Relaxed structures from a DFT study of P substituting for Al at the coincidence interface of RuAl(110) with Si-terminated 3C-SiC(111)

They can include metastable forms and reference structures, such as a clean host or a free molecule. Learned potentials proposed many of the starting structures, and made any amorphous part.

A slab (Al77C80PRu78Si80, net moment 16.6 μB), relaxed in r2SCAN with the first 66 atoms held:
316
Lattice="-8.9482 8.4365 0 -5.9655 -12.6547 0 0 0 33.66" pbc="T T F"
Si -3.815 -3.89 14.043
Si -0.074 -0.059 14.044
Si -10.504 2.497 14.022
Si -5.266 -9.76 14.102
Si -7.515 -7.658 14.121
Si -4.512 -6.818 14.068
Si -9.772 -5.571 14.098
Si -6.78 -4.674 14.054
Si -11.979 -3.455 14.092
Si -9.026 -2.583 14.074
Si -6.049 -1.75 14.074
Si -3.044 -0.958 14.117
Si -11.249 -0.465 14.066
Si -8.294 0.38 14.081
Si -5.274 1.254 14.079
Si -2.323 2.077 14.072
Si -7.533 3.328 14.097
Si -4.564 4.195 14.066
Si -9.776 5.386 14.07
Si -6.815 6.277 14.053
C -4.012 -8.504 14.644
C -8.513 -4.281 14.636
C -10.742 -2.168 14.622
C -6.299 4.602 14.642
C -7.003 -9.369 14.675
C -9.242 -7.257 14.709
C -3.278 -5.556 14.661
C -11.516 -5.171 14.701
C -5.529 -3.414 14.696
C -2.553 -2.675 14.686
C -7.768 -1.312 14.749
C -4.812 -0.457 14.726
C -10.011 0.809 14.672
C -7.011 1.589 14.706
C -4.04 2.533 14.726
C -9.258 3.713 14.658
C -8.579 6.693 14.696
C -6.235 -6.356 14.803
C -13.73 -3.068 14.751
C -1.851 0.372 14.762
Ru -6.372 -0.106 16.366
Ru -6.388 -4.475 16.504
Ru -9.369 -4.341 16.546
Ru -3.488 -0.151 16.487
Ru -0.463 -0.214 16.475
Ru -9.481 -8.559 16.567
Ru -6.478 -8.618 16.611
Ru -12.351 -4.352 16.628
Ru -3.326 -4.41 16.563
Ru -9.439 -0.077 16.608
Al -11.008 1.851 16.601
Al -7.975 -6.51 16.725
Al -10.937 -6.439 16.668
Al -4.968 -2.362 16.663
Al -13.923 -2.303 16.742
Al -2.024 -2.256 16.685
Al -10.909 -2.214 16.676
Al -7.884 -2.237 16.699
Ru -12.575 -0.149 16.739
Al -7.847 1.945 16.654
Al -4.851 2.02 16.721
Ru -6.439 4.141 16.685
Al -7.944 6.161 16.658
Al -7.885 -10.7 16.758
Al -4.991 -6.472 16.762
Ru -9.382 3.953 16.754
P -9.301 -7.191 4.76
Si -5.35 -9.688 6.488
Si -4.613 -6.773 6.493
Si -6.81 -4.659 6.497
Si -3.835 -3.812 6.494
Si -9.032 -2.578 6.498
Si -6.062 -1.7 6.499
Si -3.093 -0.865 6.503
Si -11.299 -0.422 6.502
Si -0.129 -0.043 6.498
Si -8.304 0.395 6.498
Si -5.318 1.266 6.498
Si -2.343 2.078 6.492
Si -10.544 2.506 6.49
Si -7.541 3.346 6.492
Si -9.808 5.456 6.501
Si -6.838 6.285 6.487
Si -10.418 -8.338 6.562
Si -7.738 -7.573 6.564
Si -9.728 -5.675 6.553
Si -12.026 -3.412 6.821
C -7.091 -9.277 7.085
C -4.085 -8.463 7.114
C -6.364 -6.373 7.089
C -3.343 -5.519 7.094
C -11.503 -5.124 7.053
C -8.561 -4.287 7.092
C -5.566 -3.398 7.114
C -13.773 -2.98 7.069
C -2.586 -2.558 7.118
C -10.782 -2.139 7.086
C -7.804 -1.305 7.118
C -4.818 -0.433 7.121
C -1.839 0.393 7.127
C -10.04 0.812 7.116
C -7.054 1.656 7.118
C -4.062 2.546 7.089
C -9.284 3.765 7.104
C -6.266 4.617 7.081
C -8.553 6.715 7.122
C -9.3 -7.197 7.492
Si -7.066 -9.298 9.021
Si -4.075 -8.466 9.02
Si -6.323 -6.366 9.023
Si -3.329 -5.522 8.999
Si -8.538 -4.269 9.029
Si -5.559 -3.408 9.014
Si -13.772 -2.982 9.041
Si -2.583 -2.568 9.018
Si -7.79 -1.301 9.021
Si -4.815 -0.451 9.022
Si -1.839 0.385 9.025
Si -10.036 0.812 9.016
Si -7.049 1.654 9.018
Si -4.061 2.512 9.026
Si -9.29 3.755 9.007
Si -6.299 4.604 9.016
Si -8.553 6.705 9.024
Si -11.52 -5.112 9.058
Si -10.774 -2.141 9.053
Si -9.289 -7.204 9.252
C -6.554 -11 9.627
C -5.807 -8.058 9.647
C -5.062 -5.108 9.621
C -13.265 -4.681 9.629
C -2.078 -4.264 9.624
C -10.274 -3.842 9.65
C -7.293 -2.997 9.636
C -4.314 -2.145 9.644
C -12.515 -1.73 9.637
C -1.335 -1.307 9.649
C -9.525 -0.885 9.631
C -6.546 -0.037 9.648
C -3.565 0.809 9.646
C -11.773 1.224 9.628
C -8.783 2.065 9.634
C -5.798 2.915 9.636
C -8.038 5.012 9.63
C -8.772 -8.923 9.726
C -11.057 -6.783 9.714
C -8.022 -5.926 9.727
Si -6.543 -11.002 11.546
Si -5.049 -5.113 11.525
Si -13.264 -4.683 11.545
Si -2.075 -4.27 11.525
Si -7.284 -2.996 11.544
Si -4.311 -2.156 11.545
Si -9.524 -0.886 11.541
Si -11.764 1.212 11.53
Si -8.777 2.057 11.536
Si -5.796 2.917 11.542
Si -8.044 5.001 11.542
Si -8.772 -8.909 11.601
Si -5.792 -8.065 11.561
Si -11.05 -6.788 11.59
Si -8.018 -5.94 11.599
Si -10.27 -3.844 11.571
Si -12.503 -1.734 11.554
Si -1.335 -1.32 11.552
Si -6.543 -0.034 11.553
Si -3.562 0.8 11.557
C -3.81 -3.85 12.139
C -11.251 -0.474 12.141
C -10.515 2.471 12.131
C -5.283 -9.769 12.171
C -7.511 -7.635 12.207
C -4.548 -6.798 12.159
C -9.775 -5.542 12.193
C -6.765 -4.685 12.173
C -12.014 -3.437 12.167
C -9.008 -2.577 12.162
C -6.04 -1.73 12.17
C -3.068 -0.898 12.194
C -0.091 -0.045 12.153
C -8.276 0.367 12.163
C -5.286 1.23 12.173
C -2.307 2.046 12.188
C -7.527 3.307 12.165
C -4.552 4.176 12.164
C -9.776 5.422 12.153
C -6.824 6.282 12.167
Ru -6.446 -10.723 18.742
Al -7.959 -8.584 18.709
Ru -12.398 -6.48 18.735
Ru -3.459 -6.506 18.74
Ru -9.44 -6.446 18.725
Al -13.894 -4.379 18.743
Al -7.914 -4.36 18.679
Al -4.935 -4.379 18.678
Ru -9.409 -2.262 18.697
Ru -6.423 -2.258 18.672
Ru -12.41 -2.237 18.726
Ru -3.475 -2.239 18.698
Al -10.874 -0.158 18.744
Al -4.963 -0.154 18.698
Al -1.945 -0.174 18.729
Al -7.913 -0.148 18.704
Ru -3.438 1.927 18.738
Ru -9.439 1.999 18.666
Ru -6.42 1.953 18.691
Ru -9.424 6.146 18.676
Al -5.023 -8.596 18.829
Ru -6.461 -6.478 18.764
Al -10.94 -4.347 18.762
Al -10.987 4.078 18.795
Al -7.885 4.071 18.836
Al -4.9 4.067 18.756
Al -7.924 -10.718 20.847
Al -10.912 -6.479 20.845
Al -7.944 -6.468 20.844
Ru -9.415 -4.361 20.835
Ru -6.436 -4.361 20.812
Ru -3.486 -4.371 20.844
Al -13.897 -2.262 20.848
Al -10.908 -2.258 20.831
Al -7.924 -2.255 20.82
Al -4.956 -2.252 20.827
Al -1.974 -2.267 20.821
Ru -3.459 -0.159 20.835
Ru -0.471 -0.168 20.835
Ru -9.415 -0.143 20.823
Ru -6.442 -0.148 20.814
Al -10.911 1.961 20.833
Al -7.943 1.962 20.804
Al -4.945 1.954 20.837
Al -7.936 6.163 20.821
Ru -9.407 -8.59 20.853
Ru -6.477 -8.595 20.879
Al -4.951 -6.488 20.857
Ru -12.412 -4.376 20.853
Ru -12.402 -0.148 20.857
Ru -9.432 4.065 20.858
Ru -6.418 4.059 20.87
Ru -12.427 -6.494 22.94
Ru -9.408 -6.49 22.947
Al -10.91 -4.374 22.938
Al -7.922 -4.367 22.939
Al -10.907 -0.153 22.944
Al -7.935 -0.152 22.935
Al -1.965 -0.158 22.946
Al -4.952 -0.149 22.93
Ru -9.426 1.96 22.946
Ru -6.46 1.967 22.932
Ru -3.442 1.967 22.942
Ru -9.428 6.169 22.944
Ru -6.439 -10.701 22.958
Al -7.956 -8.59 23.015
Al -4.954 -8.591 22.958
Ru -6.442 -6.483 22.957
Ru -3.456 -6.48 22.965
Al -13.906 -4.374 22.954
Al -4.963 -4.372 22.951
Ru -12.403 -2.265 22.959
Ru -9.423 -2.262 22.95
Ru -6.44 -2.256 22.95
Ru -3.464 -2.263 22.952
Al -10.921 4.066 22.952
Al -7.918 4.064 22.984
Al -4.941 4.066 22.984
Al -10.92 -6.432 24.921
Al -4.952 1.908 24.916
Al -7.905 -6.47 25.048
Ru -12.407 -4.372 25.045
Ru -9.42 -4.373 25.043
Ru -3.457 -4.373 25.038
Al -7.932 -2.262 25.046
Ru -9.425 -0.161 25.045
Ru -6.444 -0.152 25.039
Ru -3.46 -0.152 25.043
Ru -12.408 -0.149 25.041
Al -7.959 1.945 25.036
Al -7.961 6.183 25.044
Al -7.908 -10.706 25.05
Ru -6.452 -8.59 25.065
Al -4.957 -6.478 25.074
Ru -6.442 -4.363 25.051
Al -13.9 -2.26 25.063
Al -10.917 -2.26 25.069
Al -4.947 -2.266 25.066
Al -1.968 -2.265 25.054
Ru -0.479 -0.154 25.057
Al -10.909 1.955 25.071
Ru -9.412 4.065 25.053
Ru -6.397 4.064 25.242
Ru -9.475 -8.588 25.252
Ru -12.276 -6.593 27.038
Ru -9.557 -6.606 27.037
Ru -6.316 2.075 27.031
Ru -3.594 2.068 27.04
Al -4.945 -8.581 27.128
Al -13.848 -4.43 27.13
Al -7.983 -4.425 27.125
Al -4.939 -4.364 27.134
Al -10.905 -4.318 27.103
Al -10.922 -0.162 27.132
Al -4.963 -0.207 27.102
Al -7.884 -0.103 27.117
Al -2.019 -0.093 27.13
Al -10.919 4.057 27.12
Ru -6.417 -10.727 27.164
Al -7.816 -8.607 27.23
Ru -6.447 -6.467 27.17
Ru -3.456 -6.482 27.161
Ru -12.427 -2.265 27.163
Ru -6.473 -2.287 27.152
Ru -3.438 -2.259 27.16
Ru -9.391 -2.241 27.152
Ru -9.416 1.945 27.161
Al -8.051 4.086 27.22
Ru -9.451 6.206 27.157

A slab (Al77C80PRu78Si80, net moment 21.1 μB), relaxed in r2SCAN with the first 66 atoms held:
316
Lattice="-8.9482 8.4365 0 -5.9655 -12.6547 0 0 0 33.66" pbc="T T F"
Si -3.815 -3.89 14.043
Si -0.074 -0.059 14.044
Si -10.504 2.497 14.022
Si -5.266 -9.76 14.102
Si -7.515 -7.658 14.121
Si -4.512 -6.818 14.068
Si -9.772 -5.571 14.098
Si -6.78 -4.674 14.054
Si -11.979 -3.455 14.092
Si -9.026 -2.583 14.074
Si -6.049 -1.75 14.074
Si -3.044 -0.958 14.117
Si -11.249 -0.465 14.066
Si -8.294 0.38 14.081
Si -5.274 1.254 14.079
Si -2.323 2.077 14.072
Si -7.533 3.328 14.097
Si -4.564 4.195 14.066
Si -9.776 5.386 14.07
Si -6.815 6.277 14.053
C -4.012 -8.504 14.644
C -8.513 -4.281 14.636
C -10.742 -2.168 14.622
C -6.299 4.602 14.642
C -7.003 -9.369 14.675
C -9.242 -7.257 14.709
C -3.278 -5.556 14.661
C -11.516 -5.171 14.701
C -5.529 -3.414 14.696
C -2.553 -2.675 14.686
C -7.768 -1.312 14.749
C -4.812 -0.457 14.726
C -10.011 0.809 14.672
C -7.011 1.589 14.706
C -4.04 2.533 14.726
C -9.258 3.713 14.658
C -8.579 6.693 14.696
C -6.235 -6.356 14.803
C -13.73 -3.068 14.751
C -1.851 0.372 14.762
Ru -6.372 -0.106 16.366
Ru -6.388 -4.475 16.504
Ru -9.369 -4.341 16.546
Ru -3.488 -0.151 16.487
Ru -0.463 -0.214 16.475
Ru -9.481 -8.559 16.567
Ru -6.478 -8.618 16.611
Ru -12.351 -4.352 16.628
Ru -3.326 -4.41 16.563
Ru -9.439 -0.077 16.608
Al -11.008 1.851 16.601
Al -7.975 -6.51 16.725
Al -10.937 -6.439 16.668
Al -4.968 -2.362 16.663
Al -13.923 -2.303 16.742
Al -2.024 -2.256 16.685
Al -10.909 -2.214 16.676
Al -7.884 -2.237 16.699
Ru -12.575 -0.149 16.739
Al -7.847 1.945 16.654
Al -4.851 2.02 16.721
Ru -6.439 4.141 16.685
Al -7.944 6.161 16.658
Al -7.885 -10.7 16.758
Al -4.991 -6.472 16.762
Ru -9.382 3.953 16.754
Si -5.339 -9.698 6.505
Si -7.563 -7.614 6.516
Si -4.584 -6.766 6.507
Si -9.772 -5.515 6.517
Si -6.808 -4.664 6.516
Si -3.834 -3.817 6.506
Si -9.021 -2.558 6.513
Si -6.063 -1.708 6.511
Si -3.092 -0.867 6.513
Si -11.297 -0.417 6.504
Si -0.132 -0.043 6.511
Si -8.303 0.4 6.507
Si -5.321 1.244 6.514
Si -2.345 2.087 6.516
Si -10.546 2.509 6.502
Si -7.563 3.347 6.508
Si -4.578 4.192 6.517
Si -9.808 5.454 6.509
Si -6.838 6.282 6.512
Si -12.039 -3.396 6.847
C -7.061 -9.308 7.135
C -4.078 -8.465 7.125
C -9.296 -7.202 7.139
C -6.314 -6.358 7.133
C -3.33 -5.513 7.117
C -11.532 -5.1 7.099
C -8.546 -4.248 7.138
C -5.564 -3.402 7.128
C -13.78 -2.98 7.09
C -2.586 -2.559 7.128
C -10.779 -2.133 7.092
C -7.798 -1.292 7.132
C -4.819 -0.448 7.133
C -1.842 0.394 7.137
C -10.039 0.814 7.122
C -7.056 1.657 7.125
C -4.073 2.503 7.138
C -9.296 3.764 7.121
C -6.312 4.609 7.13
C -8.556 6.716 7.133
Si -7.054 -9.308 9.035
Si -4.073 -8.467 9.031
Si -9.286 -7.206 9.04
Si -6.306 -6.364 9.034
Si -3.326 -5.519 9.017
Si -8.535 -4.254 9.042
Si -5.557 -3.409 9.028
Si -2.584 -2.567 9.027
Si -7.787 -1.298 9.031
Si -4.814 -0.454 9.033
Si -1.84 0.385 9.037
Si -10.036 0.813 9.023
Si -7.051 1.653 9.026
Si -4.067 2.498 9.039
Si -9.293 3.756 9.022
Si -6.313 4.6 9.03
Si -8.556 6.705 9.037
Si -11.527 -5.102 9.063
Si -13.775 -2.983 9.057
Si -10.773 -2.138 9.061
C -6.554 -11.006 9.648
C -11.027 -6.79 9.648
C -5.057 -5.104 9.64
C -13.269 -4.681 9.646
C -2.077 -4.261 9.637
C -12.514 -1.73 9.645
C -9.525 -0.883 9.638
C -11.771 1.224 9.636
C -8.784 2.065 9.641
C -5.802 2.912 9.648
C -8.044 5.014 9.648
C -8.781 -8.896 9.663
C -5.802 -8.059 9.658
C -8.041 -5.947 9.661
C -10.275 -3.838 9.659
C -7.288 -2.992 9.653
C -4.313 -2.146 9.653
C -1.337 -1.307 9.658
C -6.544 -0.036 9.657
C -3.565 0.803 9.663
Si -5.049 -5.112 11.534
Si -2.075 -4.268 11.533
Si -9.524 -0.886 11.546
Si -11.764 1.212 11.536
Si -8.777 2.058 11.541
Si -5.798 2.916 11.547
Si -6.544 -11.003 11.555
Si -8.778 -8.89 11.567
Si -5.79 -8.066 11.566
Si -11.028 -6.793 11.555
Si -8.032 -5.955 11.563
Si -13.264 -4.684 11.552
Si -10.27 -3.843 11.574
Si -7.284 -2.996 11.551
Si -4.31 -2.155 11.552
Si -12.502 -1.735 11.56
Si -1.335 -1.32 11.558
Si -6.543 -0.034 11.559
Si -3.561 0.801 11.564
Si -8.044 5.002 11.55
C -3.81 -3.849 12.146
C -11.251 -0.473 12.144
C -10.515 2.471 12.134
C -5.283 -9.769 12.176
C -7.514 -7.635 12.196
C -4.548 -6.798 12.164
C -9.773 -5.544 12.182
C -6.777 -4.695 12.16
C -12.014 -3.436 12.172
C -9.008 -2.576 12.165
C -6.039 -1.73 12.176
C -3.068 -0.897 12.201
C -0.092 -0.046 12.161
C -8.276 0.367 12.166
C -5.286 1.23 12.178
C -2.311 2.06 12.175
C -7.527 3.307 12.17
C -4.55 4.178 12.154
C -9.775 5.424 12.16
C -6.808 6.278 12.154
Ru -6.446 -10.723 18.745
Al -7.957 -8.584 18.703
Ru -12.399 -6.477 18.741
Ru -3.459 -6.505 18.743
Ru -9.441 -6.445 18.728
Al -13.895 -4.378 18.743
Al -7.913 -4.36 18.679
Al -4.937 -4.379 18.679
Ru -9.408 -2.262 18.696
Ru -6.423 -2.257 18.67
Ru -12.41 -2.237 18.727
Ru -3.475 -2.238 18.698
Al -10.872 -0.157 18.744
Al -4.962 -0.154 18.697
Al -1.944 -0.173 18.729
Al -7.914 -0.147 18.704
Ru -3.438 1.926 18.742
Ru -9.438 1.998 18.669
Ru -6.419 1.952 18.695
Al -4.901 4.068 18.745
Ru -9.424 6.148 18.678
Al -5.019 -8.595 18.823
Ru -6.463 -6.477 18.766
Al -10.94 -4.347 18.761
Al -10.99 4.078 18.789
Al -7.886 4.072 18.828
Ru -9.41 -8.59 20.835
Ru -9.416 -4.359 20.835
Ru -6.44 -4.361 20.814
Ru -3.487 -4.369 20.841
Al -10.907 -2.255 20.831
Al -7.924 -2.254 20.815
Al -4.957 -2.254 20.827
Al -1.971 -2.265 20.825
Ru -3.46 -0.16 20.836
Ru -0.471 -0.166 20.837
Ru -9.411 -0.141 20.826
Ru -6.439 -0.148 20.814
Al -10.907 1.961 20.837
Al -7.94 1.964 20.813
Al -4.944 1.953 20.845
Ru -9.436 4.067 20.843
Al -7.935 6.165 20.832
Al -7.926 -10.716 20.859
Ru -6.47 -8.596 20.863
Al -10.912 -6.476 20.852
Al -7.946 -6.47 20.852
Al -4.955 -6.486 20.86
Ru -12.411 -4.374 20.854
Al -13.899 -2.262 20.852
Ru -12.4 -0.149 20.854
Ru -6.417 4.06 20.854
Al -4.947 -8.59 22.942
Al -10.906 -4.373 22.949
Al -7.926 -4.367 22.943
Al -4.967 -4.37 22.948
Ru -9.418 -2.261 22.946
Ru -6.444 -2.255 22.947
Al -10.904 -0.152 22.942
Al -1.968 -0.155 22.949
Al -7.929 -0.15 22.939
Al -4.955 -0.148 22.942
Al -10.927 4.066 22.934
Al -7.936 4.066 22.93
Al -4.939 4.068 22.947
Ru -6.439 -10.705 22.972
Al -7.936 -8.591 22.957
Ru -12.417 -6.484 22.959
Ru -9.415 -6.482 22.963
Ru -6.448 -6.479 22.968
Ru -3.456 -6.479 22.962
Al -13.902 -4.374 22.958
Ru -12.401 -2.266 22.958
Ru -3.464 -2.26 22.951
Ru -9.419 1.958 22.957
Ru -6.451 1.962 22.95
Ru -3.451 1.959 22.961
Ru -9.427 6.174 22.958
Ru -6.432 -8.595 25.03
Al -10.912 -6.445 25.019
Ru -3.463 -4.366 25.035
Al -7.932 -2.261 25.049
Ru -12.4 -0.154 25.038
Ru -9.418 -0.153 25.044
Al -4.956 1.922 25.014
Ru -9.431 4.071 25.019
Al -7.936 -10.694 25.087
Ru -9.456 -8.591 25.074
Al -7.935 -6.491 25.085
Al -4.952 -6.478 25.064
Ru -12.399 -4.376 25.055
Ru -9.415 -4.375 25.058
Ru -6.448 -4.369 25.052
Al -13.889 -2.269 25.07
Al -10.904 -2.265 25.056
Al -4.959 -2.259 25.053
Al -1.976 -2.255 25.062
Ru -0.478 -0.153 25.052
Ru -6.448 -0.148 25.055
Ru -3.466 -0.147 25.053
Al -10.912 1.957 25.06
Al -7.929 1.968 25.076
Ru -6.413 4.07 25.064
Al -7.932 6.173 25.082
P -4.955 4.064 26.954
Al -7.801 -8.606 27.14
Al -4.927 -8.607 27.122
Ru -3.455 -6.481 27.147
Al -13.856 -4.427 27.138
Al -10.897 -4.441 27.131
Al -7.951 -4.425 27.143
Al -4.944 -4.361 27.124
Al -10.916 -0.164 27.122
Al -7.916 -0.102 27.136
Al -4.968 -0.082 27.13
Al -2.01 -0.093 27.139
Ru -6.395 2.118 27.149
Al -10.935 4.086 27.114
Al -8.064 4.085 27.129
Ru -6.406 -10.732 27.163
Ru -9.475 -6.645 27.156
Ru -6.421 -6.476 27.164
Ru -12.378 -2.293 27.156
Ru -9.406 -2.272 27.151
Ru -6.455 -2.253 27.15
Ru -3.486 -2.229 27.153
Ru -9.442 1.955 27.155
Ru -3.518 2.11 27.153
Ru -6.386 6.022 27.15
Ru -9.46 6.213 27.157
